Relaxed structures from a DFT study of Cr on Si's site in SiO2 (P3221)

They can include metastable forms and reference structures, such as a clean host or a free molecule. Learned potentials proposed many of the starting structures, and made any amorphous part.

A periodic cell (CrO96Si47, charge +1, net moment 1 μB), relaxed in HSE06:
144
Lattice="-12.4556 4.3147 0 -2.4911 -12.9442 0 7.4733 4.3147 10.9336" pbc="T T T"
Si -3.695 -6.342 0.014
Si -11.154 -2.064 0.008
Si -1.196 -2.059 0.003
Si -8.656 2.235 0.009
O -4.75 -10.413 0.691
O -12.105 -6.072 0.661
O -7.215 -6.105 0.709
O -2.248 -6.124 0.682
O -9.735 -1.796 0.716
O -4.746 -1.804 0.699
O -12.224 2.533 0.7
O -7.237 2.506 0.713
O -9.682 -6.876 1.123
O -4.733 -6.82 1.146
O -12.224 -2.546 1.118
O -7.239 -2.517 1.115
O -2.257 -2.522 1.125
O -9.737 1.796 1.117
O -4.74 1.799 1.114
O -2.28 -11.115 1.16
Si -6.164 -6.567 1.844
Si -1.192 -6.58 1.816
Si -8.657 -2.252 1.826
Si -3.687 -2.268 1.822
Si -6.164 2.049 1.828
Si -11.164 2.051 1.818
Si -3.768 -10.863 1.869
Si -11.062 -6.603 1.873
O -1.686 -7.955 2.506
O -11.671 -7.939 2.497
O -6.648 -7.938 2.535
O -9.138 -3.619 2.533
O -4.171 -3.63 2.531
O 0.802 -3.626 2.517
O -6.638 0.686 2.537
O -1.701 0.696 2.534
O -10.991 -5.425 2.948
O -1.062 -5.43 2.936
O -8.521 -1.1 2.946
O -3.561 -1.111 2.943
O 1.421 -1.1 2.932
O -6.035 3.213 2.936
O -3.58 -9.709 2.957
O -6.048 -5.415 2.964
Si -7.588 -8.633 3.647
Si -0.122 -4.324 3.64
Si -10.1 4.31 3.644
Si -2.613 -8.611 3.652
Si -10.058 -4.303 3.66
Si -5.106 -4.308 3.657
Si -7.584 0.003 3.65
Si -2.629 -0.017 3.659
O -8.538 -7.529 4.339
O -3.542 -7.499 4.339
O -8.524 1.113 4.342
O 1.429 1.116 4.328
O -11.016 -3.221 4.36
O -6.042 -3.199 4.356
O -1.057 -3.224 4.353
O -3.556 1.094 4.361
O 0.823 -5.015 4.749
O -9.15 3.632 4.749
O -1.685 -9.321 4.758
O -9.132 -5.008 4.771
O -4.176 -4.991 4.785
O -6.659 -0.681 4.783
O -1.666 -0.699 4.752
O -4.17 3.617 4.769
Si -8.663 -6.383 5.468
Si -3.678 -6.358 5.471
Si 1.301 -6.371 5.469
Si -1.171 -2.059 5.46
Si -6.167 -2.047 5.475
Si -8.657 2.269 5.457
Si -3.683 2.254 5.476
Si 1.295 2.259 5.464
O -7.238 -6.135 6.173
O -2.256 -6.099 6.175
O -9.729 -1.794 6.179
O -4.741 -1.792 6.183
O 0.256 -1.791 6.154
O -7.232 2.542 6.156
O -2.26 2.512 6.18
O 2.721 2.516 6.163
O -4.739 -6.85 6.584
O 0.235 -6.831 6.586
O -7.227 -2.508 6.605
O -2.234 -2.502 6.591
O 2.746 -2.509 6.589
O -4.75 1.79 6.595
O 0.229 1.783 6.575
O -7.245 6.101 6.577
Si -6.168 -6.606 7.277
Si -1.189 -6.57 7.29
Si -8.664 -2.272 7.286
Si 1.313 -2.253 7.282
Si -3.659 -2.248 7.283
Si -1.188 2.048 7.293
Si -6.174 2.082 7.277
Si 3.787 2.052 7.283
O -1.677 -7.933 7.993
O 3.321 -7.946 8.001
O -4.13 -3.632 7.979
O 0.829 -3.625 7.974
O -6.689 0.712 7.981
O -1.673 0.682 8
O 3.301 0.691 7.99
O -4.158 4.989 8.004
O -6.025 -5.434 8.392
O -1.057 -5.412 8.405
O 3.925 -5.44 8.433
O -3.549 -1.117 8.43
O 1.435 -1.108 8.411
O -6.049 3.214 8.413
O -1.048 3.202 8.409
O 3.924 3.211 8.397
Si 2.37 -8.639 9.108
Si -5.033 -4.381 9.062
Si -0.108 -4.311 9.093
Si -2.603 -0.004 9.122
Si 2.362 0.009 9.109
Si -7.673 0.065 9.058
Si -5.103 4.309 9.122
Si -0.114 4.311 9.109
O 1.438 -7.526 9.806
O -5.995 -3.224 9.781
O -1.037 -3.2 9.801
O 3.864 -3.188 9.812
O -3.55 1.09 9.826
O 1.419 1.111 9.805
O -6.038 5.418 9.819
O -1.062 5.411 9.812
O -4.147 -5.014 10.233
O 0.824 -5.002 10.214
O 3.297 -0.669 10.241
O -4.177 3.611 10.241
O 0.822 3.632 10.233
O 5.795 3.623 10.232
O -1.682 -0.697 10.252
O -6.689 -0.578 10.266
Si 1.289 -6.37 10.916
Si -1.154 -2.058 10.927
Cr -6.146 -2.013 10.932
Si 1.3 2.261 10.93

A periodic cell (CrO96Si47, net moment 2 μB), relaxed in HSE06:
144
Lattice="-12.4556 4.3147 0 -2.4911 -12.9442 0 7.4733 4.3147 10.9336" pbc="T T T"
Si -6.156 -10.683 -0.001
Si -8.621 -6.38 0.018
Cr -13.621 -6.328 0.003
Si -11.158 -2.081 0.006
Si -6.18 -2.05 -0.001
Si -1.196 -2.061 0.002
O -4.731 -10.428 0.707
O -7.186 -6.097 0.69
O -2.247 -6.123 0.667
O -12.045 -6.033 0.681
O -9.74 -1.803 0.716
O -4.755 -1.811 0.709
O -12.228 2.519 0.704
O -7.239 2.515 0.701
O -4.718 -6.829 1.141
O -12.223 -2.548 1.122
O -7.246 -2.523 1.112
O -2.264 -2.517 1.124
O -9.734 1.798 1.112
O -4.74 1.808 1.113
O -9.63 -6.866 1.182
O -2.251 -11.184 1.253
Si -6.149 -6.57 1.832
Si -1.199 -6.588 1.803
Si -8.663 -2.255 1.828
Si -3.69 -2.271 1.83
Si -11.159 2.055 1.817
Si -6.166 2.061 1.817
Si -3.713 -10.885 1.873
Si -11.069 -6.582 1.85
O -1.695 -7.951 2.507
O -11.65 -7.938 2.495
O -6.649 -7.935 2.525
O -9.136 -3.618 2.543
O -4.164 -3.637 2.54
O 0.815 -3.627 2.519
O -6.643 0.697 2.525
O -1.739 0.701 2.555
O -1.065 -5.425 2.917
O -8.52 -1.094 2.938
O 1.425 -1.1 2.93
O -6.037 3.219 2.931
O -3.6 -9.715 2.977
O -10.956 -5.461 3.003
O -6.036 -5.423 2.96
O -3.575 -1.122 2.957
Si -7.585 -8.63 3.641
Si -2.621 -8.624 3.644
Si -0.12 -4.33 3.629
Si -7.578 0.007 3.643
Si -10.093 4.325 3.622
Si -10.042 -4.32 3.676
Si -5.102 -4.316 3.664
Si -2.646 -0.019 3.672
O -8.524 -7.529 4.349
O -3.531 -7.497 4.339
O -1.049 -3.227 4.346
O -8.514 1.112 4.347
O 1.431 1.113 4.332
O -11.001 -3.235 4.375
O -6.041 -3.207 4.359
O -3.585 1.068 4.397
O 0.816 -5.03 4.739
O -9.157 3.635 4.737
O -1.682 -9.319 4.757
O -9.086 -4.99 4.788
O -4.181 -5 4.798
O -6.643 -0.686 4.759
O -1.682 -0.71 4.763
O -4.159 3.61 4.752
Si -8.66 2.281 5.449
Si -8.646 -6.379 5.474
Si -3.676 -6.369 5.478
Si 1.305 -6.377 5.471
Si -1.18 -2.07 5.462
Si -6.167 -2.048 5.474
Si -3.693 2.253 5.485
Si 1.294 2.258 5.459
O -7.237 2.582 6.141
O -7.222 -6.151 6.183
O -2.258 -6.098 6.191
O -9.735 -1.78 6.184
O -4.741 -1.8 6.182
O 0.243 -1.795 6.166
O -2.269 2.504 6.191
O 2.715 2.515 6.171
O -4.734 -6.89 6.579
O 0.233 -6.834 6.584
O -7.241 -2.493 6.592
O -2.242 -2.535 6.581
O 2.737 -2.501 6.574
O -4.766 1.821 6.607
O 0.224 1.787 6.571
O -7.243 6.114 6.575
Si -6.154 -6.63 7.289
Si -1.185 -6.568 7.298
Si -3.665 -2.278 7.286
Si -8.665 -2.246 7.299
Si 1.314 -2.247 7.285
Si -1.189 2.045 7.299
Si -6.203 2.088 7.275
Si 3.79 2.062 7.284
O -6.739 0.718 7.926
O -1.67 -7.931 8.003
O 3.314 -7.933 7.994
O -4.134 -3.662 7.965
O 0.832 -3.613 7.99
O -1.661 0.68 8.014
O 3.316 0.701 8.003
O -4.166 4.958 7.996
O -6 -5.48 8.403
O -1.037 -5.413 8.414
O 3.905 -5.416 8.432
O -3.528 -1.131 8.414
O 1.445 -1.092 8.404
O -6.078 3.211 8.424
O -1.043 3.206 8.41
O 3.924 3.224 8.393
Si 2.376 -8.628 9.107
Si -5.08 -4.348 9.076
Si -0.093 -4.311 9.111
Si -2.598 -0.023 9.126
Si 2.367 0.02 9.115
Si -7.655 0.068 9.081
Si -5.112 4.295 9.122
Si -0.118 4.319 9.116
O -6.072 -3.235 9.7
O 1.442 -7.527 9.819
O -1.031 -3.215 9.828
O 3.845 -3.136 9.752
O -3.541 1.08 9.822
O 1.415 1.13 9.792
O -6.036 5.411 9.823
O -1.065 5.423 9.809
O -4.162 -4.997 10.233
O 0.849 -5.002 10.222
O -6.694 -0.511 10.248
O -4.183 3.593 10.236
O 0.812 3.64 10.246
O 5.795 3.613 10.223
O -1.673 -0.712 10.254
O 3.281 -0.644 10.269
Si 3.779 -2.027 10.926
Si -1.191 6.576 10.932

A periodic cell (CrO96Si47, charge -1, net moment 3 μB), relaxed in HSE06:
144
Lattice="-12.4556 4.3147 0 -2.4911 -12.9442 0 7.4733 4.3147 10.9336" pbc="T T T"
Si -13.671 -6.364 0.036
Si -8.652 -6.368 0.021
O -4.75 -10.425 0.724
O -12.249 -6.066 0.727
O -2.275 -6.127 0.722
O -9.756 -1.748 0.69
O -4.766 -1.693 0.684
O -12.24 2.451 0.691
O -7.222 2.489 0.717
O -7.245 -6.109 0.758
O -7.259 -2.455 1.037
O -4.761 -6.873 1.094
O -9.752 -6.808 1.111
O -12.221 -2.545 1.123
O -9.725 1.788 1.08
O -4.735 1.758 1.105
O -2.271 -11.139 1.174
O -2.285 -2.413 1.167
Si -1.184 -6.577 1.823
Si -11.17 -6.54 1.823
Si -8.671 -2.228 1.779
Si -3.728 -2.171 1.823
Si -11.147 2.037 1.794
Si -6.152 2.027 1.823
Si -3.699 -10.863 1.866
Si -6.155 -6.587 1.851
O -11.647 -7.902 2.535
O -1.648 -7.947 2.523
O -9.146 -3.602 2.472
O -4.241 -3.541 2.48
O -6.627 0.666 2.541
O -6.649 -7.943 2.565
O -11.595 0.687 2.552
O -1.717 0.745 2.609
O -11.041 -5.369 2.919
O -1.029 -5.407 2.924
O -8.524 -1.098 2.921
O 1.441 -1.094 2.888
O -6.017 3.184 2.93
O -3.572 -9.683 2.955
O -5.967 -5.433 2.955
O -3.624 -1.032 2.962
Si -10.072 -4.286 3.61
Si -5.048 -4.308 3.65
Si -10.087 4.309 3.625
Si -7.63 -8.621 3.658
Si -2.595 -8.605 3.65
Si -0.097 -4.316 3.655
Si -7.572 -0.025 3.651
Si -2.669 0.032 3.701
O -8.641 -7.539 4.276
O -3.481 -7.472 4.35
O -10.993 -3.167 4.321
O -1.035 -3.201 4.342
O -6.009 -3.264 4.414
O -8.498 1.082 4.364
O -3.608 1.115 4.436
O 1.414 1.065 4.359
O -1.654 -9.338 4.736
O -9.154 -4.994 4.709
O -3.971 -4.935 4.662
O -9.146 3.598 4.725
O 0.831 -4.995 4.789
O -6.651 -0.745 4.757
O -1.741 -0.711 4.793
O -4.241 3.635 4.81
Si -8.633 -6.363 5.41
Si -3.463 -6.262 5.443
Si 1.378 -6.352 5.466
Si -6.146 -2.084 5.5
Si -1.219 -2.072 5.478
Si -8.669 2.249 5.463
Si 1.287 2.242 5.457
Si -3.76 2.286 5.541
O -1.924 -6.043 5.937
O -7.172 -6.129 5.954
O -9.623 -1.771 6.108
O -4.72 -1.78 6.181
O 0.195 -1.778 6.195
O -7.277 2.519 6.22
O 2.702 2.483 6.179
O -2.322 2.552 6.214
O -7.23 6.16 6.543
O -2.266 -2.577 6.595
O 2.686 -2.517 6.55
O 0.186 1.811 6.551
O 0.412 -6.83 6.67
O -4.318 -6.597 6.717
O -7.188 -2.51 6.654
O -4.809 1.819 6.675
Si -1.079 -6.53 7.22
Cr -6.077 -6.732 7.29
Si -8.646 -2.283 7.29
Si -3.682 -2.278 7.314
Si 1.288 -2.229 7.29
Si -1.213 2.103 7.29
Si 3.815 2.05 7.265
Si -6.26 1.985 7.359
O 3.277 -7.974 7.926
O -1.661 -7.87 7.904
O -6.746 0.543 7.909
O -4.584 4.757 7.862
O -4.209 -3.603 8.037
O 0.838 -3.584 8.029
O -1.66 0.745 8.029
O 3.366 0.674 7.984
O -1.034 -5.382 8.359
O -3.501 -1.098 8.4
O 1.443 -1.057 8.385
O 3.901 3.198 8.398
O -1.048 3.288 8.367
O 3.855 -5.495 8.472
O -6.051 -5.484 8.626
O -6.26 2.96 8.643
Si -0.099 4.4 9.039
Si 2.386 -8.663 9.079
Si -0.104 -4.311 9.117
Si -7.643 -0.054 9.113
Si -2.585 0.006 9.123
Si 2.405 0.02 9.101
Si -5.301 4.184 9.136
Si -5.118 -4.334 9.17
O 1.48 -7.556 9.822
O 3.912 -3.216 9.79
O -3.541 1.078 9.843
O 1.487 1.153 9.786
O -1.026 5.491 9.77
O -6.044 -3.198 9.87
O -1.033 -3.224 9.855
O -6.196 5.287 9.918
O 0.84 3.683 10.144
O 0.821 -5.043 10.216
O -1.63 -0.692 10.221
O 3.291 -0.703 10.237
O -4.244 3.594 10.229
O 5.831 3.572 10.166
O -4.096 -4.914 10.304
O -6.706 -0.692 10.259
Si 1.317 -6.399 10.929
Si 3.787 -2.074 10.924
Si 6.255 2.218 10.93
Si -3.706 2.26 10.929
Si 1.307 2.328 10.878
Si -1.173 6.613 10.922

A periodic cell (CrO96Si47, charge +1, net moment 1 μB), relaxed in DD-r2SCAN (41.7% exact exchange):
144
Lattice="-12.2604 4.2471 0 -2.4521 -12.7414 0 7.3562 4.2471 10.7833" pbc="T T T"
Cr -13.396 -6.211 0
Si -3.624 -6.221 0.013
Si -10.965 -2.007 0.008
Si -1.162 -2.001 0.003
Si -8.507 2.226 0.011
O -4.624 -10.253 0.638
O -11.879 -5.98 0.616
O -2.169 -6.023 0.638
O -4.622 -1.768 0.65
O -7.057 -6.01 0.662
O -9.533 -1.765 0.668
O -11.983 2.497 0.655
O -7.075 2.472 0.665
O -9.489 -6.769 1.14
O -11.987 -2.503 1.139
O -7.075 -2.478 1.137
O -2.173 -2.48 1.146
O -9.535 1.764 1.143
O -4.616 1.772 1.138
O -2.192 -10.952 1.184
O -4.614 -6.716 1.165
Si -3.693 -10.719 1.837
Si -10.882 -6.522 1.846
Si -6.055 -6.488 1.817
Si -1.162 -6.496 1.792
Si -3.616 -2.252 1.796
Si -8.506 -2.24 1.8
Si -10.975 1.996 1.795
Si -6.053 1.996 1.803
O -11.512 -7.852 2.429
O -1.68 -7.87 2.434
O 0.767 -3.611 2.446
O -6.564 -7.857 2.463
O -9.014 -3.606 2.459
O -4.129 -3.614 2.454
O -6.557 0.634 2.463
O -1.696 0.642 2.461
O -3.546 -9.597 2.947
O -10.849 -5.373 2.936
O -1.073 -5.382 2.935
O -8.412 -1.124 2.944
O -3.531 -1.133 2.941
O 1.375 -1.125 2.932
O -5.965 3.122 2.935
O -5.978 -5.37 2.957
Si -7.496 -8.496 3.598
Si -2.598 -8.477 3.599
Si -0.149 -4.254 3.591
Si -9.929 -4.234 3.606
Si -5.051 -4.24 3.603
Si -7.49 0.002 3.6
Si -2.616 -0.014 3.609
Si -9.967 4.242 3.597
O -8.43 -7.368 4.239
O -3.512 -7.344 4.241
O -8.416 1.133 4.247
O 1.38 1.134 4.238
O -10.868 -3.124 4.258
O -5.971 -3.11 4.257
O -1.068 -3.128 4.254
O -3.528 1.122 4.26
O -1.679 -9.134 4.727
O -9.017 -4.887 4.743
O 0.784 -4.89 4.726
O -1.668 -0.642 4.729
O -9.023 3.616 4.721
O -4.128 3.606 4.745
O -4.129 -4.871 4.75
O -6.574 -0.629 4.753
Si -8.515 -6.259 5.391
Si -3.605 -6.235 5.392
Si 1.294 -6.246 5.394
Si -6.056 -1.993 5.398
Si -1.143 -2.001 5.387
Si -3.612 2.243 5.401
Si 1.289 2.247 5.391
Si -8.508 2.254 5.384
O -7.077 -6.034 6.047
O -2.17 -6.002 6.049
O 0.298 -1.759 6.032
O -7.07 2.498 6.039
O 2.729 2.48 6.04
O -9.529 -1.76 6.058
O -4.619 -1.764 6.06
O -2.175 2.474 6.054
O -4.617 -6.74 6.528
O 0.281 -6.728 6.532
O -7.067 -2.473 6.548
O -2.151 -2.466 6.54
O 2.748 -2.47 6.536
O -4.626 1.76 6.544
O 0.276 1.759 6.527
O -7.082 6.002 6.525
Si -6.058 -6.523 7.175
Si -1.157 -6.491 7.187
Si -8.514 -2.258 7.184
Si -3.588 -2.237 7.186
Si 1.303 -2.239 7.182
Si -6.062 2.023 7.182
Si -1.157 1.996 7.194
Si 3.742 1.996 7.182
O -1.674 -7.852 7.842
O -4.087 -3.616 7.838
O 0.792 -3.609 7.828
O 3.226 0.636 7.839
O -6.597 0.658 7.844
O 3.245 -7.862 7.851
O -1.669 0.633 7.854
O -4.116 4.87 7.853
O -5.956 -5.389 8.315
O -1.066 -5.368 8.326
O 1.384 -1.128 8.332
O -5.979 3.125 8.335
O -1.063 3.117 8.332
O 3.839 3.116 8.322
O 3.844 -5.395 8.353
O -3.519 -1.137 8.35
Si -4.985 -4.31 8.944
Si -7.574 0.058 8.938
Si 2.307 -8.503 8.983
Si -0.133 -4.244 8.968
Si -2.588 -0.003 8.996
Si 2.299 0.009 8.983
Si -5.048 4.244 8.995
Si -0.141 4.246 8.983
O 1.388 -7.37 9.633
O -5.937 -3.131 9.605
O -1.048 -3.113 9.629
O 3.783 -3.102 9.645
O 1.375 1.136 9.632
O -5.966 5.376 9.646
O -1.069 5.374 9.638
O -3.521 1.112 9.656
O -4.112 -4.89 10.138
O 0.791 -4.882 10.11
O -1.676 -0.646 10.146
O 3.223 -0.618 10.134
O -4.129 3.599 10.135
O 0.784 3.619 10.128
O 5.686 3.612 10.128
O -6.605 -0.538 10.164
Si 1.284 -6.248 10.765
Si -1.125 -2.004 10.776
Si 1.294 2.252 10.779

A periodic cell (CrO96Si47, net moment 2 μB), relaxed in DD-r2SCAN (41.7% exact exchange):
144
Lattice="-12.2604 4.2471 0 -2.4521 -12.7414 0 7.3562 4.2471 10.7833" pbc="T T T"
Si -6.046 -10.493 -0.001
Si -8.476 -6.259 0.016
Cr -13.395 -6.204 0.002
Si -10.973 -2.027 0.003
Si -1.162 -2.005 0
O -7.031 -6.001 0.644
O -2.173 -6.022 0.622
O -11.811 -5.942 0.639
O -4.608 -10.267 0.662
O -9.542 -1.776 0.666
O -4.633 -1.776 0.659
O -11.987 2.48 0.655
O -7.079 2.485 0.65
O -11.991 -2.509 1.14
O -7.085 -2.483 1.133
O -2.181 -2.479 1.142
O -9.532 1.768 1.135
O -4.62 1.78 1.134
O -9.436 -6.761 1.199
O -4.602 -6.727 1.155
O -2.168 -11.01 1.27
Si -3.639 -10.741 1.846
Si -10.883 -6.501 1.825
Si -6.042 -6.491 1.804
Si -1.172 -6.506 1.777
Si -3.619 -2.256 1.801
Si -8.515 -2.244 1.8
Si -10.969 2.001 1.792
Si -6.059 2.009 1.788
O -11.486 -7.852 2.426
O -1.693 -7.867 2.436
O 0.782 -3.611 2.447
O -6.567 0.646 2.446
O -6.567 -7.854 2.452
O -9.014 -3.606 2.467
O -4.121 -3.621 2.463
O -1.728 0.643 2.481
O -1.076 -5.378 2.912
O -8.415 -1.118 2.934
O 1.379 -1.121 2.926
O -5.97 3.129 2.928
O -3.568 -9.606 2.971
O -10.812 -5.412 2.994
O -5.965 -5.379 2.953
O -3.544 -1.144 2.951
Si -7.495 -8.493 3.59
Si -2.608 -8.489 3.594
Si -9.913 -4.252 3.622
Si -0.148 -4.26 3.578
Si -5.047 -4.249 3.609
Si -7.488 0.007 3.589
Si -2.632 -0.018 3.619
Si -9.96 4.258 3.572
O -8.419 -7.368 4.248
O -3.505 -7.343 4.243
O -1.062 -3.131 4.244
O -8.409 1.133 4.248
O 1.383 1.135 4.238
O -10.856 -3.139 4.27
O -5.971 -3.119 4.259
O -3.556 1.098 4.289
O -1.677 -9.13 4.729
O 0.774 -4.906 4.715
O -1.685 -0.655 4.74
O -6.558 -0.632 4.725
O -9.034 3.621 4.71
O -4.121 3.6 4.727
O -8.972 -4.869 4.758
O -4.133 -4.881 4.762
Si -8.499 -6.255 5.396
Si 1.297 -6.253 5.394
Si -3.604 -6.246 5.401
Si -6.057 -1.993 5.394
Si -1.152 -2.014 5.387
Si -3.624 2.241 5.406
Si 1.287 2.247 5.385
Si -8.512 2.267 5.373
O 0.284 -1.765 6.041
O -7.077 2.539 6.019
O 2.721 2.48 6.049
O -7.06 -6.052 6.054
O -2.172 -6.001 6.062
O -4.619 -1.771 6.056
O -9.534 -1.748 6.058
O -2.187 2.465 6.065
O -4.611 -6.776 6.527
O 0.279 -6.732 6.532
O -7.08 -2.455 6.534
O -2.161 -2.502 6.528
O 2.74 -2.462 6.52
O 0.269 1.76 6.52
O -7.08 6.016 6.524
O -4.644 1.786 6.551
Si -6.046 -6.546 7.186
Si -1.152 -6.489 7.196
Si -3.596 -2.268 7.184
Si -8.516 -2.231 7.196
Si 1.305 -2.234 7.183
Si -6.092 2.03 7.173
Si -1.159 1.991 7.198
Si 3.745 2.007 7.184
O 3.24 -7.847 7.846
O -4.096 -3.647 7.817
O 0.796 -3.598 7.842
O -6.652 0.666 7.784
O -4.123 4.841 7.845
O -1.669 -7.85 7.852
O -1.659 0.627 7.866
O 3.241 0.647 7.853
O -5.94 -5.431 8.325
O -1.045 -5.37 8.335
O 3.819 -5.366 8.347
O -3.5 -1.156 8.334
O 1.392 -1.113 8.323
O -6.007 3.122 8.34
O -1.058 3.118 8.331
O 3.839 3.133 8.317
Si -5.034 -4.279 8.95
Si 2.314 -8.491 8.981
Si -0.118 -4.244 8.986
Si -2.585 -0.026 9
Si 2.302 0.02 8.988
Si -7.562 0.067 8.954
Si -5.058 4.229 8.992
Si -0.145 4.252 8.988
O -6.005 -3.142 9.528
O 1.394 -7.368 9.646
O 3.76 -3.049 9.583
O -3.515 1.099 9.649
O 1.369 1.151 9.622
O -5.967 5.367 9.646
O -1.072 5.38 9.636
O -1.042 -3.127 9.655
O -4.128 -4.876 10.127
O 0.816 -4.881 10.119
O -1.668 -0.661 10.148
O -6.616 -0.463 10.138
O -4.138 3.579 10.128
O 0.776 3.624 10.138
O 5.686 3.602 10.119
O 3.207 -0.595 10.159
Si 3.73 -1.975 10.773
Si 1.287 2.253 10.78
Si -1.161 6.498 10.779

A periodic cell (CrO96Si47, charge -1, net moment 3 μB), relaxed in DD-r2SCAN (41.7% exact exchange):
144
Lattice="-12.2604 4.2471 0 -2.4521 -12.7414 0 7.3562 4.2471 10.7833" pbc="T T T"
Si -13.443 -6.249 0.034
Si -8.502 -6.248 0.019
Si -10.99 -2.007 0
O -9.552 -1.721 0.638
O -4.634 -1.671 0.635
O -12.002 2.413 0.643
O -4.628 -10.263 0.676
O -12.006 -5.982 0.675
O -7.079 -6.017 0.704
O -2.18 -6.044 0.671
O -7.063 2.461 0.663
O -4.631 -6.766 1.119
O -9.547 -6.712 1.134
O -7.092 -2.421 1.063
O -4.616 1.735 1.133
O -9.526 1.754 1.103
O -2.188 -10.966 1.195
O -11.969 -2.529 1.153
O -2.196 -2.387 1.195
Si -3.629 -10.72 1.84
Si -10.978 -6.469 1.797
Si -6.042 -6.509 1.824
Si -1.143 -6.516 1.797
Si -8.519 -2.218 1.754
Si -3.652 -2.17 1.797
Si -10.96 1.977 1.77
Si -6.048 1.98 1.797
O -1.635 -7.888 2.441
O -9.027 -3.588 2.399
O -4.192 -3.539 2.399
O -6.565 -7.862 2.491
O -11.483 -7.831 2.46
O -11.442 0.627 2.476
O -6.552 0.617 2.461
O -1.714 0.684 2.531
O -1.033 -5.382 2.923
O -10.886 -5.336 2.919
O -8.415 -1.124 2.918
O 1.393 -1.125 2.89
O -5.957 3.1 2.931
O -3.543 -9.578 2.956
O -5.899 -5.389 2.952
O -3.593 -1.07 2.959
Si -7.533 -8.488 3.609
Si -2.576 -8.475 3.594
Si -0.12 -4.261 3.605
Si -9.936 -4.225 3.561
Si -4.996 -4.24 3.596
Si -7.48 -0.022 3.598
Si -2.652 0.02 3.649
Si -9.956 4.239 3.576
O -8.512 -7.379 4.197
O -3.434 -7.298 4.224
O -10.845 -3.09 4.23
O -5.942 -3.163 4.303
O -1.048 -3.132 4.252
O -8.391 1.11 4.26
O -3.576 1.124 4.339
O 1.367 1.094 4.253
O -3.932 -4.806 4.64
O -1.655 -9.147 4.718
O -9.017 -4.871 4.681
O -6.567 -0.682 4.729
O -9.029 3.586 4.706
O 0.809 -4.881 4.753
O -1.731 -0.672 4.761
O -4.19 3.61 4.776
Si -8.465 -6.232 5.342
Si 1.367 -6.237 5.39
Si -3.391 -6.14 5.352
Si -6.04 -2.025 5.42
Si -1.188 -2.031 5.404
Si -8.518 2.237 5.389
Si 1.285 2.229 5.381
Si -3.688 2.262 5.465
O -7 -6.02 5.846
O -1.859 -5.943 5.831
O -9.435 -1.749 5.997
O 2.715 2.444 6.048
O -4.604 -1.752 6.062
O 0.239 -1.758 6.07
O -7.11 2.48 6.098
O -2.237 2.506 6.089
O -2.188 -2.544 6.543
O 2.697 -2.486 6.501
O 0.239 1.773 6.502
O -7.056 6.07 6.494
O 0.437 -6.725 6.601
O -4.203 -6.531 6.623
O -7.035 -2.476 6.588
O -4.687 1.777 6.619
Si -1.056 -6.453 7.119
Cr -5.951 -6.682 7.189
Si -8.497 -2.273 7.189
Si -3.619 -2.273 7.215
Si 1.283 -2.224 7.189
Si -1.177 2.038 7.189
Si 3.777 1.997 7.163
Si -6.145 1.935 7.258
O -1.649 -7.795 7.759
O -9.051 -3.64 7.79
O -6.655 0.505 7.777
O 3.296 0.623 7.834
O -4.505 4.62 7.755
O -4.182 -3.596 7.883
O 0.803 -3.579 7.877
O -1.656 0.679 7.876
O -1.046 -5.344 8.28
O -3.475 -1.13 8.33
O 1.401 -1.087 8.307
O 3.818 3.11 8.315
O -1.053 3.19 8.289
O 3.779 -5.446 8.381
O -6 -5.443 8.532
O -6.186 2.885 8.546
Si -0.116 4.324 8.913
Si 2.32 -8.524 8.957
Si -5.083 -4.279 9.036
Si -0.131 -4.246 8.989
Si -7.544 -0.056 8.988
Si -2.573 0.001 8.997
Si 2.352 0.013 8.973
Si -5.249 4.113 9.026
O 1.421 -7.396 9.648
O 3.822 -3.142 9.625
O 1.446 1.162 9.617
O -1.033 5.433 9.602
O -5.986 -3.121 9.697
O -1.045 -3.129 9.671
O -3.512 1.106 9.66
O -6.134 5.249 9.737
O 0.814 3.659 10.039
O 0.781 -4.92 10.117
O 3.235 -0.659 10.125
O -6.615 -0.647 10.148
O -1.632 -0.638 10.124
O 5.71 3.564 10.074
O -4.067 -4.813 10.18
O -4.224 3.571 10.153
Si 1.307 2.306 10.729
Si 1.306 -6.275 10.78
Si 3.749 -2.027 10.773
Si 6.169 2.206 10.781
Si -1.144 6.526 10.768
